Relaxed structures from a DFT study of an adatom of Hf on free-standing monolayer 2H-MoSe2

They can include metastable forms and reference structures, such as a clean host or a free molecule. Learned potentials proposed many of the starting structures, and made any amorphous part.

A slab (HfMo36Se72, charge +2), relaxed in r2SCAN+rVV10:
109
Lattice="19.822 0 0 -9.911 17.1663 0 0 0 19" pbc="T T F"
Se 3.309 1.91 7.329
Se 6.626 1.919 7.282
Se 9.941 1.92 7.296
Se 1.655 4.768 7.324
Se 4.975 4.779 7.282
Se 8.287 4.784 7.286
Se 11.586 4.774 7.328
Se -3.321 7.609 7.344
Se -0.015 7.609 7.315
Se 3.31 7.637 7.281
Se 6.634 7.648 7.297
Se 9.928 7.645 7.329
Se 13.211 7.627 7.349
Se -4.981 10.485 7.344
Se -1.669 10.479 7.307
Se 1.652 10.491 7.296
Se 4.971 10.507 7.317
Se -3.328 13.347 7.314
Se 0.002 13.35 7.295
Se 3.331 13.366 7.348
Se -4.953 16.215 7.324
Se -1.641 16.213 7.28
Se 1.674 16.217 7.317
Se -0.026 1.95 7.433
Se 13.254 1.919 7.377
Se -1.68 4.729 7.403
Se 14.875 4.732 7.392
Se 8.289 10.518 7.378
Se 11.536 10.515 7.392
Se -6.655 13.345 7.402
Se -8.234 16.168 7.431
Se 16.532 1.817 7.535
Se 6.656 13.396 7.495
Se 9.841 13.408 7.535
Se 5.018 16.231 7.495
Se 8.299 16.235 7.727
Mo 6.637 0.012 8.948
Mo 8.275 2.873 8.942
Mo 3.329 5.74 8.949
Mo 6.626 5.729 8.942
Mo 1.653 8.578 8.95
Mo -1.655 14.307 8.949
Mo 3.363 0.026 9.02
Mo 9.908 0.005 8.95
Mo 13.168 0.013 9.032
Mo 1.704 2.898 9.02
Mo 4.986 2.878 8.955
Mo 11.563 2.871 8.992
Mo 0.007 5.722 9.002
Mo 9.92 5.726 8.973
Mo 13.212 5.723 9.015
Mo 16.507 5.731 9.039
Mo -1.657 8.579 8.978
Mo 4.958 8.577 8.951
Mo 8.268 8.577 8.993
Mo 11.563 8.58 9.015
Mo 14.863 8.58 9.005
Mo -3.309 11.441 8.978
Mo -0.008 11.439 8.952
Mo 3.293 11.434 8.975
Mo 6.596 11.397 9.032
Mo 13.218 11.429 9.038
Mo -4.951 14.31 9.001
Mo 1.638 14.3 8.975
Mo 0.193 0.11 9.128
Mo 14.858 2.859 9.1
Mo 18.151 2.885 9.127
Mo 9.906 11.437 9.1
Mo 4.912 14.279 9.095
Mo 11.575 14.276 9.126
Mo 8.206 14.283 9.298
Mo 6.562 17.131 9.298
Se 6.644 1.923 10.605
Se 9.894 1.908 10.618
Se 3.386 1.954 10.648
Se 1.714 4.841 10.644
Se 4.988 4.791 10.605
Se 8.262 4.769 10.611
Se 0.013 7.649 10.633
Se 3.311 7.638 10.608
Se 6.6 7.613 10.618
Se 4.911 10.435 10.645
Se -1.646 10.493 10.626
Se 1.632 10.475 10.615
Se -0.023 13.341 10.615
Se -3.279 13.352 10.632
Se -4.861 16.229 10.643
Se -1.64 16.214 10.608
Se 1.581 16.201 10.644
Se 13.152 1.919 10.702
Se 11.543 4.773 10.654
Se 14.844 4.805 10.709
Se -1.652 4.854 10.712
Se 9.906 7.609 10.654
Se 13.215 7.629 10.67
Se -3.299 7.658 10.668
Se 8.239 10.43 10.703
Se -4.928 10.479 10.667
Se 11.585 10.452 10.709
Se -6.532 13.308 10.711
Se 3.22 13.303 10.677
Se 16.481 1.962 10.832
Se 0.062 2.131 10.79
Se 6.47 13.174 10.769
Se 9.942 13.292 10.832
Se -8.032 16.153 10.79
Se 4.733 16.181 10.768
Se 7.528 15.79 11.406
Hf 9.589 16.979 11.72

A slab (HfMo36Se72, charge +2, net moment 2 μB), relaxed in r2SCAN+rVV10:
109
Lattice="19.822 0 0 -9.911 17.1663 0 0 0 19" pbc="T T F"
Se 3.309 1.91 7.041
Se 6.607 1.912 7.021
Se 9.911 1.911 7.009
Se 13.215 1.912 7.021
Se 16.513 1.91 7.04
Se -1.657 4.761 7.034
Se 1.658 4.761 7.034
Se 4.96 4.765 7.021
Se 8.261 4.769 7.007
Se 11.562 4.769 7.007
Se 14.863 4.765 7.02
Se -3.306 7.627 7.011
Se 0.001 7.619 7.018
Se 3.307 7.626 7.012
Se 6.611 7.627 7.009
Se 9.911 7.628 7.007
Se 13.211 7.627 7.008
Se -4.959 10.489 7.011
Se -1.653 10.489 7.009
Se 1.655 10.489 7.009
Se 4.96 10.489 7.012
Se 8.264 10.488 7.022
Se 11.558 10.488 7.021
Se -6.615 13.349 7.034
Se 6.617 13.35 7.035
Se 9.911 13.346 7.041
Se -3.312 13.356 7.018
Se 0.001 13.354 7.009
Se 3.313 13.357 7.019
Se -4.957 16.221 7.034
Se -1.652 16.217 7.012
Se 1.653 16.216 7.012
Se 4.959 16.221 7.034
Se 0 1.909 7.078
Se -8.257 16.211 7.078
Se 8.258 16.211 7.079
Mo 0.001 0 8.724
Mo 3.328 0.02 8.716
Mo 6.618 0.005 8.681
Mo 9.912 0.004 8.669
Mo 13.205 0.005 8.681
Mo 16.496 0.021 8.716
Mo 1.681 2.87 8.717
Mo 4.966 2.867 8.694
Mo 8.264 2.866 8.671
Mo 11.559 2.866 8.671
Mo 14.857 2.867 8.693
Mo 18.141 2.87 8.716
Mo 0.001 5.717 8.688
Mo 3.314 5.728 8.681
Mo 6.614 5.723 8.671
Mo 9.912 5.722 8.667
Mo 13.208 5.723 8.671
Mo 16.509 5.728 8.68
Mo -1.654 8.581 8.67
Mo 1.655 8.581 8.67
Mo 4.96 8.581 8.669
Mo 8.262 8.577 8.672
Mo 11.561 8.577 8.672
Mo 14.863 8.581 8.669
Mo -3.306 11.442 8.67
Mo 0.001 11.444 8.666
Mo 3.307 11.442 8.67
Mo 6.608 11.433 8.682
Mo 9.911 11.433 8.694
Mo 13.216 11.433 8.681
Mo -4.959 14.308 8.688
Mo -1.651 14.308 8.67
Mo 1.652 14.308 8.67
Mo 4.961 14.308 8.689
Mo 8.265 14.276 8.717
Mo 11.558 14.275 8.716
Se 6.63 1.913 10.34
Se 9.911 1.91 10.33
Se 13.193 1.913 10.34
Se 4.972 4.784 10.34
Se 8.266 4.772 10.33
Se 11.557 4.772 10.33
Se 14.851 4.784 10.34
Se -3.308 7.64 10.332
Se 0 7.638 10.332
Se 3.309 7.64 10.332
Se 6.61 7.628 10.33
Se 9.912 7.622 10.33
Se 13.213 7.628 10.33
Se -4.948 10.48 10.332
Se -1.65 10.491 10.326
Se 1.651 10.491 10.326
Se 4.949 10.48 10.333
Se 8.254 10.468 10.341
Se 11.569 10.468 10.341
Se -3.295 13.347 10.332
Se 0 13.35 10.326
Se 3.296 13.347 10.333
Se -1.639 16.212 10.332
Se 1.64 16.212 10.332
Se 3.337 1.926 10.371
Se 16.485 1.926 10.371
Se -0.001 1.967 10.372
Se -1.67 4.803 10.351
Se 1.67 4.803 10.351
Se -6.585 13.318 10.352
Se 6.587 13.319 10.353
Se 9.912 13.314 10.371
Se -8.205 16.182 10.37
Se -4.915 16.211 10.352
Se 4.917 16.211 10.352
Se 8.207 16.184 10.371
Hf -9.907 17.164 11.993

A slab (HfMo36Se72, charge +2), relaxed in r2SCAN+rVV10:
109
Lattice="19.822 0 0 -9.911 17.1663 0 0 0 19" pbc="T T F"
Se 3.311 1.898 7.229
Se 6.614 1.902 7.183
Se 9.923 1.905 7.189
Se 1.648 4.778 7.23
Se 4.961 4.771 7.175
Se 8.269 4.77 7.168
Se 11.575 4.767 7.2
Se -3.303 7.597 7.24
Se -0.01 7.602 7.227
Se 3.303 7.637 7.183
Se 6.614 7.636 7.168
Se 9.919 7.633 7.178
Se 13.222 7.625 7.209
Se -4.961 10.486 7.214
Se -1.658 10.476 7.211
Se 1.649 10.488 7.197
Se 4.96 10.501 7.189
Se 8.264 10.501 7.2
Se 11.563 10.498 7.209
Se -6.634 13.367 7.24
Se -3.319 13.352 7.211
Se 0.002 13.352 7.203
Se 3.321 13.365 7.227
Se -4.984 16.216 7.227
Se -1.654 16.21 7.197
Se 1.673 16.22 7.227
Se 13.243 1.912 7.262
Se -1.66 4.691 7.339
Se 14.875 4.751 7.264
Se 6.626 13.373 7.262
Se 9.9 13.366 7.264
Se -8.33 16.243 7.339
Se 4.994 16.234 7.312
Se 0.012 1.914 7.358
Se 16.538 1.885 7.412
Se 8.251 16.24 7.412
Mo 8.266 2.866 8.835
Mo 6.618 5.728 8.825
Mo 9.909 5.726 8.838
Mo 4.963 8.585 8.835
Mo 8.262 8.578 8.838
Mo 3.313 0.011 8.922
Mo 6.608 0.003 8.858
Mo 9.905 0.004 8.859
Mo 1.737 2.91 8.918
Mo 4.986 2.874 8.852
Mo 11.545 2.867 8.873
Mo 0.015 5.723 8.922
Mo 3.33 5.741 8.852
Mo 13.201 5.73 8.884
Mo 16.498 5.719 8.936
Mo -1.652 8.575 8.884
Mo 1.656 8.581 8.858
Mo 11.559 8.58 8.854
Mo 14.864 8.581 8.879
Mo -3.307 11.441 8.868
Mo -0.001 11.441 8.859
Mo 3.305 11.436 8.859
Mo 6.604 11.425 8.873
Mo 9.912 11.427 8.884
Mo 13.212 11.442 8.879
Mo -4.962 14.308 8.884
Mo -1.654 14.305 8.859
Mo 1.648 14.302 8.874
Mo 4.949 14.299 8.929
Mo 11.55 14.289 8.936
Mo 3.296 17.163 8.929
Mo -0.031 0.066 9.043
Mo -1.61 2.8 9.043
Mo 14.821 2.895 8.97
Mo 8.267 14.247 8.97
Mo 6.559 17.138 9.076
Se 6.636 1.917 10.506
Se 9.884 1.912 10.515
Se 4.992 4.789 10.501
Se 8.258 4.775 10.49
Se 11.528 4.782 10.523
Se 3.327 7.648 10.506
Se 6.613 7.624 10.49
Se 9.902 7.624 10.502
Se 13.196 7.646 10.53
Se 0.014 7.654 10.546
Se -4.954 10.491 10.533
Se -1.65 10.496 10.526
Se 1.65 10.486 10.516
Se 4.947 10.464 10.515
Se 8.254 10.452 10.523
Se 11.569 10.465 10.53
Se -3.297 13.349 10.526
Se -0.011 13.345 10.521
Se 3.272 13.317 10.543
Se -4.926 16.211 10.545
Se -1.656 16.213 10.515
Se 1.607 16.201 10.543
Se 3.41 1.93 10.558
Se 13.124 1.917 10.577
Se -1.647 4.802 10.606
Se 1.725 4.848 10.558
Se 14.812 4.837 10.594
Se -3.309 7.656 10.559
Se -6.586 13.333 10.559
Se 6.57 13.267 10.577
Se 9.944 13.269 10.593
Se -8.227 16.199 10.606
Se 4.854 16.153 10.637
Se 0.277 2.067 10.738
Se 16.292 1.942 10.788
Se 8.177 15.998 10.788
Hf 18.27 1.01 11.832

A slab (HfMo36Se72, net moment 2 μB), relaxed in r2SCAN+rVV10:
109
Lattice="19.822 0 0 -9.911 17.1663 0 0 0 19" pbc="T T F"
Se 3.304 1.907 7.307
Se 6.618 1.911 7.27
Se 9.936 1.914 7.286
Se 1.644 4.786 7.305
Se 4.964 4.776 7.27
Se 8.28 4.78 7.277
Se 11.583 4.773 7.318
Se -3.316 7.613 7.337
Se -0.017 7.619 7.307
Se 3.304 7.646 7.269
Se 6.626 7.647 7.287
Se 9.925 7.645 7.318
Se 13.213 7.628 7.338
Se -4.975 10.486 7.336
Se -1.666 10.481 7.301
Se 1.65 10.494 7.288
Se 4.965 10.508 7.304
Se -3.32 13.34 7.306
Se 0.003 13.346 7.287
Se 3.328 13.365 7.335
Se -4.943 16.197 7.304
Se -1.636 16.204 7.268
Se 1.672 16.211 7.303
Se 13.252 1.915 7.362
Se -0.032 1.961 7.409
Se -1.676 4.739 7.388
Se 14.878 4.737 7.377
Se 8.285 10.518 7.362
Se 11.541 10.515 7.377
Se -6.644 13.344 7.387
Se -8.227 16.157 7.407
Se 16.539 1.833 7.511
Se 6.65 13.394 7.463
Se 9.857 13.406 7.511
Se 5.014 16.227 7.463
Se 8.347 16.263 7.755
Mo 6.642 0.001 8.93
Mo 4.976 2.872 8.936
Mo 8.269 2.867 8.928
Mo 6.618 5.727 8.929
Mo 3.322 5.75 8.931
Mo 1.651 8.585 8.942
Mo 4.953 8.581 8.939
Mo -0.006 11.44 8.946
Mo -1.65 14.302 8.94
Mo -0.003 17.164 8.938
Mo 3.369 0.011 8.981
Mo 13.169 0.004 9.012
Mo 1.694 2.91 8.982
Mo 11.561 2.866 8.976
Mo -3.312 5.736 9.026
Mo 0.002 5.737 8.991
Mo 9.916 5.724 8.959
Mo 13.212 5.723 9
Mo -4.957 8.582 8.994
Mo -1.655 8.586 8.972
Mo 8.263 8.578 8.977
Mo 11.563 8.58 9
Mo -6.599 11.429 9.025
Mo -3.301 11.439 8.971
Mo 3.291 11.435 8.963
Mo 6.589 11.403 9.013
Mo -4.94 14.298 8.989
Mo 1.638 14.298 8.963
Mo 0.283 0.161 9.12
Mo -1.674 2.902 9.116
Mo 14.857 2.862 9.078
Mo 9.908 11.436 9.077
Mo -8.233 14.265 9.115
Mo 4.914 14.281 9.074
Mo 8.209 14.252 9.252
Mo 6.536 17.149 9.252
Se 3.364 1.941 10.63
Se 6.629 1.915 10.584
Se 9.891 1.905 10.601
Se 1.708 4.833 10.621
Se 4.973 4.782 10.585
Se 8.254 4.765 10.594
Se 11.543 4.77 10.635
Se 3.308 7.638 10.597
Se 6.596 7.613 10.602
Se 9.903 7.611 10.635
Se 0.013 7.655 10.625
Se 4.913 10.441 10.629
Se -1.643 10.495 10.622
Se 1.635 10.479 10.607
Se -3.274 13.349 10.624
Se -0.018 13.342 10.606
Se -4.869 16.227 10.619
Se -1.641 16.211 10.595
Se 1.587 16.2 10.629
Se 13.157 1.913 10.68
Se 14.846 4.801 10.691
Se -1.651 4.859 10.703
Se 13.214 7.629 10.655
Se -3.299 7.658 10.656
Se 8.237 10.438 10.68
Se -4.927 10.479 10.655
Se 11.582 10.456 10.69
Se 6.479 13.188 10.749
Se -6.527 13.306 10.701
Se 3.228 13.307 10.66
Se 4.749 16.183 10.749
Se 16.482 1.957 10.803
Se 0.059 2.158 10.826
Se 9.938 13.296 10.803
Se -8.009 16.136 10.824
Se 7.577 15.819 11.347
Hf 9.634 17.003 11.732

A slab (HfMo36Se72, net moment 4 μB), relaxed in r2SCAN+rVV10:
109
Lattice="19.822 0 0 -9.911 17.1663 0 0 0 19" pbc="T T F"
Se 3.308 1.909 6.998
Se 6.609 1.908 6.989
Se 9.91 1.907 6.985
Se 13.211 1.909 6.986
Se 16.51 1.914 6.989
Se -1.653 4.759 6.996
Se 1.654 4.756 6.999
Se 4.958 4.766 6.991
Se 8.26 4.77 6.985
Se 11.561 4.771 6.984
Se 14.863 4.77 6.989
Se -3.304 7.629 6.987
Se 0 7.618 6.993
Se 3.305 7.627 6.987
Se 6.61 7.632 6.988
Se 9.911 7.634 6.989
Se 13.212 7.634 6.988
Se -4.956 10.491 6.992
Se -1.652 10.488 6.989
Se 1.653 10.488 6.987
Se 4.957 10.491 6.99
Se 8.265 10.498 7.001
Se 11.559 10.498 7.002
Se 0 13.349 6.988
Se -6.613 13.354 7.012
Se -3.308 13.352 6.996
Se 3.309 13.353 6.994
Se 6.616 13.355 7.009
Se 9.912 13.36 7.022
Se -8.256 16.213 7.046
Se -4.952 16.211 6.999
Se -1.65 16.21 6.987
Se 1.65 16.211 6.985
Se 4.952 16.213 6.994
Se 8.261 16.218 7.047
Se -0.001 1.875 7.059
Mo 6.618 0.001 8.648
Mo 9.912 -0.001 8.643
Mo 13.205 0.002 8.645
Mo 8.262 2.863 8.643
Mo 11.559 2.864 8.641
Mo 14.857 2.864 8.65
Mo -3.307 5.725 8.647
Mo 3.307 5.725 8.648
Mo 6.611 5.724 8.644
Mo 9.911 5.724 8.643
Mo 13.21 5.725 8.643
Mo -4.955 8.582 8.646
Mo -1.652 8.58 8.645
Mo 1.653 8.581 8.645
Mo 4.956 8.582 8.645
Mo 8.26 8.583 8.649
Mo 11.562 8.584 8.65
Mo -3.301 11.441 8.649
Mo 0.001 11.441 8.645
Mo 3.303 11.442 8.647
Mo -1.649 14.303 8.647
Mo 1.651 14.304 8.646
Mo 3.333 0.019 8.665
Mo 16.487 0.029 8.655
Mo 1.687 2.861 8.669
Mo 4.964 2.861 8.654
Mo 18.129 2.863 8.662
Mo 0 5.712 8.655
Mo -6.602 11.436 8.658
Mo 6.603 11.438 8.656
Mo 9.912 11.445 8.669
Mo -4.952 14.303 8.664
Mo 4.955 14.306 8.659
Mo 8.258 14.291 8.688
Mo 11.568 14.291 8.69
Mo 9.92 17.122 8.705
Se 3.33 1.917 10.334
Se 6.62 1.91 10.306
Se 9.912 1.909 10.299
Se 13.202 1.911 10.303
Se 16.489 1.92 10.33
Se -1.664 4.779 10.313
Se 1.664 4.781 10.315
Se 4.964 4.775 10.304
Se 8.262 4.77 10.301
Se 11.56 4.77 10.3
Se 14.858 4.775 10.303
Se -3.304 7.631 10.304
Se 0.001 7.628 10.303
Se 3.305 7.632 10.304
Se 6.607 7.628 10.303
Se 9.911 7.627 10.304
Se 13.215 7.628 10.303
Se -4.947 10.482 10.309
Se -1.648 10.487 10.304
Se 1.651 10.487 10.303
Se 4.948 10.483 10.307
Se 8.255 10.482 10.314
Se 11.567 10.481 10.316
Se -6.585 13.326 10.328
Se -3.294 13.347 10.31
Se 0.002 13.348 10.303
Se 3.297 13.348 10.306
Se 6.587 13.329 10.324
Se 9.911 13.338 10.347
Se -4.924 16.214 10.318
Se -1.643 16.211 10.304
Se 1.647 16.212 10.302
Se 4.93 16.218 10.312
Se -0.004 1.935 10.359
Se -8.147 16.166 10.435
Se 8.168 16.184 10.409
Hf 9.921 17.102 12.016

A slab (HfMo36Se72), relaxed in r2SCAN+rVV10:
109
Lattice="19.822 0 0 -9.911 17.1663 0 0 0 19" pbc="T T F"
Se 3.344 1.93 7.225
Se 6.634 1.916 7.245
Se 4.977 4.786 7.244
Se 9.946 1.916 7.275
Se 1.642 4.77 7.288
Se 8.291 4.786 7.26
Se 11.591 4.774 7.313
Se -3.315 7.608 7.335
Se -0.019 7.613 7.296
Se 3.303 7.645 7.251
Se 9.93 7.65 7.312
Se 13.216 7.629 7.337
Se 6.633 7.654 7.275
Se -4.979 10.49 7.334
Se -1.67 10.479 7.296
Se 1.646 10.492 7.279
Se 4.964 10.507 7.296
Se -3.326 13.342 7.295
Se -0.001 13.345 7.279
Se 3.324 13.363 7.328
Se -4.958 16.202 7.287
Se -1.638 16.204 7.251
Se 1.672 16.211 7.297
Se -0.017 1.92 7.409
Se 13.26 1.914 7.361
Se -1.671 4.721 7.386
Se 14.883 4.73 7.378
Se 8.288 10.525 7.359
Se 11.539 10.523 7.377
Se -6.657 13.358 7.384
Se -8.257 16.192 7.41
Se 16.547 1.82 7.52
Se 6.648 13.395 7.47
Se 9.849 13.419 7.518
Se 5.014 16.226 7.47
Se 8.313 16.243 7.733
Mo 6.639 0.009 8.903
Mo 9.903 -0.001 8.926
Mo 3.347 0.105 8.92
Mo 1.765 2.843 8.92
Mo 4.981 2.875 8.907
Mo 8.276 2.873 8.911
Mo 3.328 5.744 8.904
Mo 6.627 5.73 8.91
Mo 1.651 8.578 8.929
Mo 4.951 8.576 8.926
Mo -0.01 11.438 8.938
Mo -1.656 14.306 8.928
Mo 13.165 0.005 9.01
Mo 11.566 2.867 8.971
Mo -3.308 5.727 9.023
Mo -0.002 5.729 8.977
Mo 9.92 5.727 8.951
Mo 13.217 5.723 8.998
Mo -4.956 8.583 8.991
Mo -1.651 8.583 8.966
Mo 8.267 8.582 8.97
Mo 11.565 8.583 8.997
Mo -6.604 11.438 9.022
Mo -3.303 11.444 8.965
Mo 3.287 11.432 8.955
Mo 6.587 11.397 9.009
Mo -4.95 14.3 8.976
Mo 1.634 14.296 8.956
Mo -1.656 2.882 9.118
Mo 14.866 2.854 9.08
Mo 9.905 11.446 9.078
Mo -8.243 14.29 9.117
Mo 4.904 14.275 9.073
Mo 0.192 0.113 9.153
Mo 8.199 14.264 9.271
Mo 6.542 17.133 9.272
Se 6.631 1.918 10.559
Se 9.89 1.906 10.589
Se 3.385 1.953 10.637
Se 1.718 4.782 10.571
Se 4.978 4.783 10.559
Se 8.255 4.766 10.582
Se 11.544 4.771 10.63
Se 0.02 7.644 10.615
Se 3.306 7.621 10.579
Se 6.596 7.611 10.589
Se 9.904 7.612 10.63
Se 4.907 10.431 10.62
Se -4.929 10.485 10.65
Se -1.645 10.494 10.616
Se 1.632 10.471 10.596
Se -0.026 13.343 10.596
Se -3.281 13.36 10.614
Se -1.657 16.218 10.579
Se 1.576 16.199 10.621
Se -4.91 16.261 10.571
Se 13.159 1.913 10.679
Se -1.639 4.848 10.694
Se 14.851 4.798 10.69
Se 13.217 7.63 10.652
Se -3.295 7.655 10.651
Se 8.236 10.438 10.678
Se 11.582 10.462 10.688
Se 6.463 13.175 10.748
Se -6.531 13.322 10.693
Se 3.216 13.3 10.656
Se 4.731 16.175 10.749
Se 16.499 1.953 10.809
Se 0.066 2.112 10.833
Se 9.942 13.31 10.808
Se -8.047 16.167 10.829
Se 7.541 15.798 11.353
Hf 9.604 16.988 11.775

A slab (HfMo36Se72, net moment 2 μB), relaxed in r2SCAN+rVV10:
109
Lattice="19.822 0 0 -9.911 17.1663 0 0 0 19" pbc="T T F"
Se 3.304 1.906 6.947
Se 6.603 1.906 6.932
Se 9.912 1.905 6.923
Se 13.221 1.906 6.93
Se 16.521 1.907 6.944
Se -1.65 4.755 6.948
Se 1.65 4.754 6.949
Se 4.954 4.763 6.931
Se 8.258 4.766 6.919
Se 11.564 4.766 6.918
Se 14.869 4.765 6.928
Se -3.302 7.628 6.926
Se 0 7.619 6.936
Se 3.302 7.625 6.928
Se 6.606 7.628 6.922
Se 9.91 7.629 6.917
Se 13.215 7.63 6.92
Se -4.957 10.494 6.927
Se -1.653 10.491 6.929
Se 1.652 10.49 6.929
Se 4.956 10.492 6.928
Se 8.261 10.493 6.929
Se 11.56 10.494 6.928
Se -6.618 13.359 6.948
Se -3.312 13.358 6.937
Se 0.001 13.353 6.93
Se 3.313 13.357 6.936
Se 6.618 13.359 6.948
Se 9.911 13.351 6.944
Se -1.655 16.213 6.93
Se 1.656 16.212 6.929
Se 4.97 16.218 6.948
Se 0.001 1.88 6.999
Se -8.282 16.225 7.001
Se -4.969 16.217 6.951
Se 8.284 16.226 6.999
Mo 3.311 0.027 8.619
Mo 6.612 0.002 8.593
Mo 9.912 0 8.583
Mo 13.212 0.002 8.591
Mo 16.513 0.028 8.616
Mo 1.68 2.853 8.618
Mo 4.96 2.863 8.598
Mo 8.262 2.862 8.581
Mo 11.563 2.862 8.579
Mo 14.864 2.864 8.595
Mo 18.143 2.853 8.617
Mo 0 5.718 8.603
Mo 3.309 5.723 8.591
Mo 6.611 5.721 8.58
Mo 9.912 5.721 8.574
Mo 13.212 5.723 8.578
Mo 16.512 5.726 8.589
Mo -4.956 8.583 8.58
Mo -1.653 8.583 8.586
Mo 1.652 8.582 8.587
Mo 4.956 8.582 8.582
Mo 8.26 8.579 8.578
Mo 11.561 8.58 8.577
Mo -3.305 11.444 8.587
Mo 0 11.445 8.586
Mo 3.304 11.444 8.587
Mo 6.607 11.437 8.59
Mo 9.91 11.437 8.594
Mo 13.214 11.437 8.59
Mo -4.96 14.306 8.605
Mo -1.651 14.306 8.589
Mo 1.653 14.306 8.588
Mo 4.96 14.308 8.603
Mo 8.28 14.283 8.617
Mo 11.542 14.282 8.617
Mo 0.001 0 8.688
Se 6.62 1.912 10.248
Se 9.913 1.91 10.238
Se 13.205 1.913 10.245
Se 4.967 4.776 10.247
Se 8.264 4.77 10.235
Se 11.56 4.77 10.234
Se 14.856 4.777 10.245
Se -3.308 7.634 10.242
Se -0.001 7.635 10.248
Se 3.307 7.633 10.244
Se 6.61 7.627 10.237
Se 9.911 7.624 10.233
Se 13.211 7.628 10.235
Se -4.954 10.484 10.243
Se -1.652 10.491 10.243
Se 1.651 10.49 10.244
Se 4.953 10.484 10.243
Se 8.257 10.476 10.245
Se 11.563 10.476 10.245
Se -3.299 13.349 10.25
Se 3.301 13.349 10.249
Se 0.001 13.351 10.245
Se -1.645 16.214 10.245
Se 1.648 16.214 10.245
Se 3.329 1.922 10.292
Se 16.494 1.922 10.29
Se -0.002 1.961 10.348
Se -1.666 4.785 10.258
Se 1.664 4.784 10.26
Se -6.6 13.33 10.26
Se 6.6 13.331 10.259
Se 9.911 13.32 10.29
Se -8.216 16.183 10.346
Se -4.936 16.214 10.262
Se 4.938 16.216 10.259
Se 8.217 16.185 10.345
Hf -0.001 0 12.083

A slab (HfMo36Se72, net moment 2 μB), relaxed in r2SCAN+rVV10:
109
Lattice="19.822 0 0 -9.911 17.1663 0 0 0 19" pbc="T T F"
Se 6.6 1.898 7.135
Se 9.913 1.898 7.133
Se 4.944 4.761 7.131
Se 8.256 4.761 7.109
Se 11.568 4.763 7.122
Se 3.292 7.626 7.134
Se 6.6 7.628 7.108
Se 9.913 7.629 7.104
Se 13.224 7.63 7.125
Se -4.95 10.492 7.139
Se -1.649 10.485 7.149
Se 1.651 10.493 7.144
Se 4.949 10.496 7.13
Se 8.258 10.495 7.119
Se 11.57 10.495 7.123
Se -3.306 13.356 7.149
Se -1.649 16.21 7.145
Se 3.287 1.897 7.187
Se 13.221 1.899 7.176
Se 1.634 4.757 7.188
Se 14.88 4.765 7.177
Se -3.294 7.609 7.166
Se -0.007 7.609 7.169
Se -6.619 13.37 7.163
Se 0.01 13.357 7.152
Se 3.322 13.373 7.165
Se 6.602 13.361 7.172
Se 9.918 13.36 7.171
Se -4.976 16.216 7.168
Se 1.679 16.218 7.166
Se -0.029 1.893 7.338
Se 16.53 1.909 7.313
Se -1.65 4.704 7.267
Se -8.315 16.249 7.266
Se 8.267 16.211 7.297
Se 5.035 16.262 7.282
Mo 4.969 2.864 8.805
Mo 8.257 2.861 8.778
Mo 11.545 2.869 8.799
Mo 3.313 5.731 8.805
Mo 6.609 5.723 8.769
Mo 9.906 5.723 8.765
Mo 13.199 5.735 8.794
Mo -4.957 8.586 8.797
Mo -1.652 8.586 8.819
Mo 1.653 8.587 8.804
Mo 4.955 8.58 8.777
Mo 8.258 8.577 8.763
Mo 11.562 8.581 8.77
Mo -6.605 11.441 8.796
Mo -3.302 11.445 8.801
Mo 0.002 11.445 8.803
Mo 3.303 11.446 8.802
Mo 6.607 11.424 8.795
Mo 9.915 11.421 8.791
Mo -4.953 14.303 8.818
Mo -1.65 14.306 8.804
Mo 1.657 14.308 8.82
Mo -3.3 17.163 8.805
Mo 0.001 17.163 8.804
Mo 3.321 0.002 8.862
Mo 13.197 0.015 8.858
Mo 1.705 2.889 8.874
Mo 14.803 2.894 8.858
Mo 0.009 5.734 8.864
Mo 16.509 5.733 8.859
Mo 8.261 14.232 8.853
Mo 4.961 14.287 8.854
Mo 11.566 14.289 8.854
Mo 16.614 0.038 8.968
Mo 18.145 2.847 8.993
Mo 9.868 17.149 8.984
Se 9.891 1.915 10.449
Se 4.981 4.782 10.448
Se 8.259 4.775 10.426
Se 11.536 4.786 10.443
Se 6.614 7.626 10.425
Se 9.906 7.626 10.421
Se 13.197 7.644 10.444
Se 4.953 10.47 10.447
Se 8.261 10.458 10.44
Se 11.567 10.467 10.442
Se 3.379 1.915 10.509
Se 6.628 1.913 10.452
Se 13.136 1.924 10.503
Se 1.698 4.827 10.509
Se 14.812 4.83 10.498
Se 3.319 7.644 10.451
Se -3.315 7.662 10.483
Se 0.008 7.665 10.489
Se -4.956 10.49 10.454
Se -1.651 10.501 10.464
Se 1.655 10.494 10.46
Se -6.587 13.326 10.48
Se -3.295 13.346 10.464
Se -0.003 13.349 10.465
Se 3.29 13.335 10.485
Se 6.584 13.276 10.497
Se 9.939 13.271 10.493
Se -8.211 16.18 10.541
Se -4.922 16.2 10.489
Se -1.649 16.212 10.462
Se 1.629 16.206 10.489
Se 4.944 16.205 10.519
Se -1.654 4.835 10.55
Se 0.18 2.016 10.737
Se 8.294 15.956 10.736
Se 16.318 2.074 10.755
Hf 18.143 0.934 11.896
